Relaxed structures: Im-3m Li(100) on I4/mcm W2B(001)

5 cells of Li(100) on 2 of W2B(001), with [012] along [1-10]; the film is strained by +0.9% and +0.9% in the plane and −1.3% along its normal. The learned potential PET-MAD placed the film on the substrate, for up to three pairs of terminations. DFT then relaxed up to 6 Å on each side of the interface, with the rest of the substrate held and the rest of the film rigid, and the same atoms of each slab alone.

The interface (B20Li35W40), relaxed in r2SCAN+rVV10:
95
Lattice="5.5419 5.5419 0 -5.5419 5.5419 0 0 0 34.56" pbc="T T F"
B -2.771 8.307 6.516
B 2.771 8.307 6.516
W -0.973 1.786 7.28
W 0.974 3.752 7.277
W -1.782 4.561 7.276
W 3.76 4.561 7.276
W -3.751 6.514 7.281
W 1.791 6.514 7.281
W -0.973 7.328 7.28
W 0.974 9.294 7.277
B -2.771 8.31 8.41
B 2.771 8.31 8.41
B -5.541 5.54 8.458
B 0.001 5.54 8.458
W 0.958 1.822 9.615
W -0.958 3.719 9.612
W -3.72 4.582 9.613
W 1.822 4.582 9.613
W -1.823 6.496 9.614
W 3.719 6.496 9.614
W 0.958 7.364 9.615
W -0.958 9.261 9.612
B -5.54 5.54 10.825
B 0.001 5.54 10.825
B -2.769 2.769 10.87
B -2.769 8.311 10.87
W -0.943 1.828 12.003
W 0.943 3.714 12.003
W -1.828 4.599 12.003
W 3.714 4.599 12.003
W -3.714 6.485 12.003
W 1.828 6.485 12.003
W -0.943 7.37 12.003
W 0.943 9.256 12.003
B -2.771 2.771 13.113
B 2.771 2.771 13.116
B 0 0 13.237
B 0 5.542 13.247
W 0.95 1.853 14.392
W -0.965 3.693 14.402
W -3.688 4.59 14.393
W 1.849 4.579 14.4
W -1.849 6.505 14.4
W 3.688 6.494 14.393
W 0.965 7.391 14.402
W -0.95 9.231 14.392
B 0 0 15.515
B 0 5.543 15.515
B -2.77 2.772 15.694
B 2.77 2.771 15.683
W -0.92 1.795 16.734
W 3.73 4.625 16.727
W -3.73 6.458 16.727
W 0.921 9.288 16.736
W 0.93 3.757 16.77
W -1.767 4.609 16.78
W 1.768 6.476 16.779
W -0.932 7.328 16.771
B -2.77 2.771 17.576
B 2.77 2.771 17.573
Li 5.541 5.54 18.687
Li 0 5.544 19.02
Li 1.054 2.166 19.077
Li -3.366 4.489 19.089
Li 3.37 6.595 19.084
Li -1.06 8.918 19.083
Li -1.082 3.278 19.175
Li 2.252 4.456 19.165
Li -2.258 6.631 19.173
Li 1.088 7.807 19.181
Li -5.505 5.528 21.468
Li 1.117 3.356 21.655
Li -2.135 4.452 21.656
Li 2.2 6.61 21.658
Li -1.048 7.698 21.653
Li -1.074 2.204 23.374
Li 3.359 4.421 23.374
Li 0.034 5.529 23.374
Li -3.291 6.638 23.374
Li 1.142 8.855 23.374
Li 1.143 3.314 25.038
Li -2.183 4.423 25.038
Li -5.508 5.531 25.038
Li 2.251 6.639 25.038
Li -1.074 7.748 25.038
Li -1.071 2.21 26.684
Li 3.362 4.427 26.684
Li 0.037 5.535 26.684
Li -3.288 6.644 26.684
Li 1.145 8.861 26.684
Li 1.146 3.318 28.509
Li -2.179 4.426 28.509
Li -5.505 5.535 28.509
Li 2.254 6.643 28.509
Li -1.071 7.751 28.509

The strained slab of Im-3m Li(100) alone (Li35), relaxed in r2SCAN+rVV10:
35
Lattice="5.5419 5.5419 0 -5.5419 5.5419 0 0 0 24" pbc="T T F"
Li 1.142 3.317 6.771
Li -2.183 4.426 6.771
Li -5.509 5.534 6.771
Li 2.25 6.642 6.771
Li -1.075 7.751 6.771
Li -1.076 2.208 8.634
Li 3.358 4.424 8.634
Li 0.033 5.533 8.634
Li -3.292 6.641 8.634
Li 1.141 8.858 8.634
Li 1.14 3.314 10.331
Li -2.185 4.423 10.331
Li -5.51 5.531 10.331
Li 2.249 6.639 10.331
Li -1.076 7.748 10.331
Li -1.077 2.204 12.002
Li 3.357 4.421 12.002
Li 0.032 5.529 12.002
Li -3.294 6.638 12.002
Li 1.14 8.855 12.002
Li 1.14 3.314 13.665
Li -2.185 4.423 13.665
Li -5.51 5.531 13.665
Li 2.248 6.639 13.665
Li -1.077 7.748 13.665
Li -1.074 2.21 15.312
Li 3.36 4.427 15.312
Li 0.034 5.535 15.312
Li -3.291 6.644 15.312
Li 1.143 8.861 15.312
Li 1.143 3.318 17.137
Li -2.182 4.426 17.137
Li -5.507 5.535 17.137
Li 2.252 6.643 17.137
Li -1.074 7.751 17.137

The interface (B20Li35W40), relaxed in r2SCAN+rVV10:
95
Lattice="5.5419 5.5419 0 -5.5419 5.5419 0 0 0 34.56" pbc="T T F"
W 0.876 1.709 6.586
W -0.874 3.824 6.593
W -3.83 4.669 6.586
W 1.712 4.669 6.586
W -1.717 6.415 6.592
W 3.825 6.415 6.592
W 0.875 7.251 6.586
W -0.874 9.366 6.593
B 2.767 2.77 7.434
B 2.767 8.312 7.434
B 0 5.54 7.866
B 0 11.082 7.866
W -0.987 1.849 8.892
W 0.987 3.691 8.891
W -1.849 4.556 8.893
W 3.693 4.556 8.893
W -3.692 6.529 8.889
W 1.85 6.529 8.889
W -0.987 7.391 8.892
W 0.987 9.232 8.891
B -5.541 5.541 10.023
B 0.001 5.541 10.023
B -2.77 2.77 10.183
B -2.77 8.312 10.183
W 0.943 1.828 11.279
W -0.943 3.714 11.279
W -3.714 4.599 11.279
W 1.828 4.599 11.279
W -1.828 6.485 11.279
W 3.714 6.485 11.279
W 0.943 7.37 11.279
W -0.943 9.256 11.279
B -2.771 2.771 12.43
B 2.771 2.773 12.428
B 0 0 12.479
B 0.001 5.543 12.476
W -0.948 1.828 13.675
W 0.95 3.716 13.675
W -1.828 4.594 13.673
W 3.712 4.597 13.677
W -3.715 6.49 13.674
W 1.826 6.491 13.678
W -0.95 7.369 13.675
W 0.945 9.255 13.675
B -2.774 2.774 14.919
B 2.768 2.776 14.926
B -0.001 5.543 14.897
B 5.539 5.541 14.896
W 0.929 1.831 16.026
W -0.938 3.708 16.03
W -3.7 4.623 16.018
W 1.824 4.602 16.05
W -1.82 6.496 16.043
W 3.707 6.479 16.032
W -0.927 9.248 16.027
W 0.95 7.366 16.05
B -2.77 2.784 16.95
B 2.767 2.773 16.929
B -0.002 5.541 16.926
B -0.001 11.082 16.951
Li 0.898 9.141 18.199
Li 3.604 4.611 18.275
Li -1.806 4.732 18.279
Li -3.659 6.47 18.305
Li -0.975 1.916 18.356
Li 0.935 3.634 18.433
Li 1.812 6.488 18.511
Li -1.018 7.441 18.479
Li 0.035 10.772 20.002
Li -2.901 3.579 20.278
Li -0.247 4.97 21.024
Li 2.947 4.033 21.091
Li -3.232 6.475 21.148
Li 0.324 8.035 21.148
Li -1.294 1.685 21.377
Li 0.821 2.839 23.097
Li -2.504 3.948 23.097
Li 1.93 6.165 23.097
Li -1.395 7.273 23.097
Li -0.287 10.598 23.097
Li -1.395 1.733 24.761
Li 3.038 3.949 24.761
Li -0.287 5.058 24.761
Li -3.612 6.166 24.761
Li 0.822 8.383 24.761
Li 0.824 2.845 26.407
Li -2.501 3.954 26.407
Li 1.933 6.17 26.407
Li -1.392 7.279 26.407
Li -0.284 10.604 26.407
Li -1.392 1.736 28.232
Li 3.041 3.953 28.232
Li -0.284 5.061 28.232
Li -3.609 6.17 28.232
Li 0.825 8.386 28.232

The interface (B20Li35W40), relaxed in r2SCAN+rVV10:
95
Lattice="5.5419 5.5419 0 -5.5419 5.5419 0 0 0 34.56" pbc="T T F"
B -5.54 5.542 6.572
B 0.002 5.542 6.572
B -2.769 8.309 6.568
B 2.773 8.309 6.568
W -0.953 1.816 7.288
W 0.956 3.723 7.289
W -1.814 4.586 7.286
W 3.728 4.586 7.286
W -3.721 6.495 7.29
W 1.821 6.495 7.29
W -0.953 7.358 7.288
W 0.956 9.265 7.289
B -5.541 5.54 8.496
B 0.001 5.54 8.496
B -2.769 8.309 8.497
B 2.773 8.309 8.497
W 0.951 1.821 9.648
W -0.949 3.721 9.645
W -3.721 4.591 9.648
W 1.821 4.591 9.648
W -1.82 6.489 9.647
W 3.722 6.489 9.647
W 0.951 7.363 9.648
W -0.949 9.263 9.645
B -2.769 2.769 10.868
B -5.54 5.541 10.871
B 0.002 5.541 10.871
B -2.769 8.31 10.868
W -0.905 1.815 12.027
W 0.913 3.731 12.035
W -1.819 4.637 12.028
W 3.734 4.625 12.038
W -3.731 6.45 12.036
W 1.814 6.443 12.031
W -0.91 7.347 12.043
W 0.902 9.262 12.029
B -2.77 8.306 13.087
B 2.765 8.309 13.097
B -0.004 5.533 13.378
B 0.001 11.076 13.373
W 1.009 1.872 14.447
W -0.975 3.649 14.38
W -3.666 4.568 14.398
W 3.655 6.495 14.374
W 0.96 7.411 14.395
W 1.875 4.526 14.453
W -1.883 6.538 14.457
W -1.004 9.193 14.458
B -0.006 5.528 15.389
B 5.532 5.533 15.378
B 2.74 8.304 15.693
B -2.764 8.296 16.013
W -0.855 1.895 16.604
W -1.901 4.648 16.671
W 1.866 6.402 16.69
W 0.857 9.206 16.725
W 0.843 3.941 16.823
W 3.932 4.697 16.819
W -3.959 6.353 16.831
W -0.826 7.105 16.856
Li -2.791 8.275 18.331
Li -2.241 2.61 18.935
Li -0.386 0.389 18.963
Li -0.343 5.119 19.019
Li -3.583 4.745 19.09
Li 0.808 7.464 19.099
Li 2.338 5.198 19.235
Li 0.499 2.564 19.466
Li -0.811 9.183 19.606
Li -2.179 6.599 20.026
Li 3.36 6.507 21.59
Li 2.233 3.247 21.678
Li -1.202 4.151 21.652
Li -4.558 5.356 21.703
Li 0.064 7.438 21.806
Li -0.032 2.015 23.438
Li 1.077 5.34 23.438
Li -2.248 6.449 23.438
Li 2.185 8.665 23.438
Li -1.14 9.774 23.438
Li 2.185 3.125 25.102
Li -1.14 4.234 25.102
Li -4.465 5.342 25.102
Li 3.294 6.45 25.102
Li -0.031 7.559 25.102
Li -0.029 2.021 26.748
Li 1.08 5.346 26.748
Li -2.246 6.455 26.748
Li 2.188 8.671 26.748
Li -1.137 9.78 26.748
Li 2.188 3.128 28.574
Li -1.137 4.237 28.574
Li -4.462 5.345 28.574
Li 3.297 6.454 28.574
Li -0.029 7.562 28.574
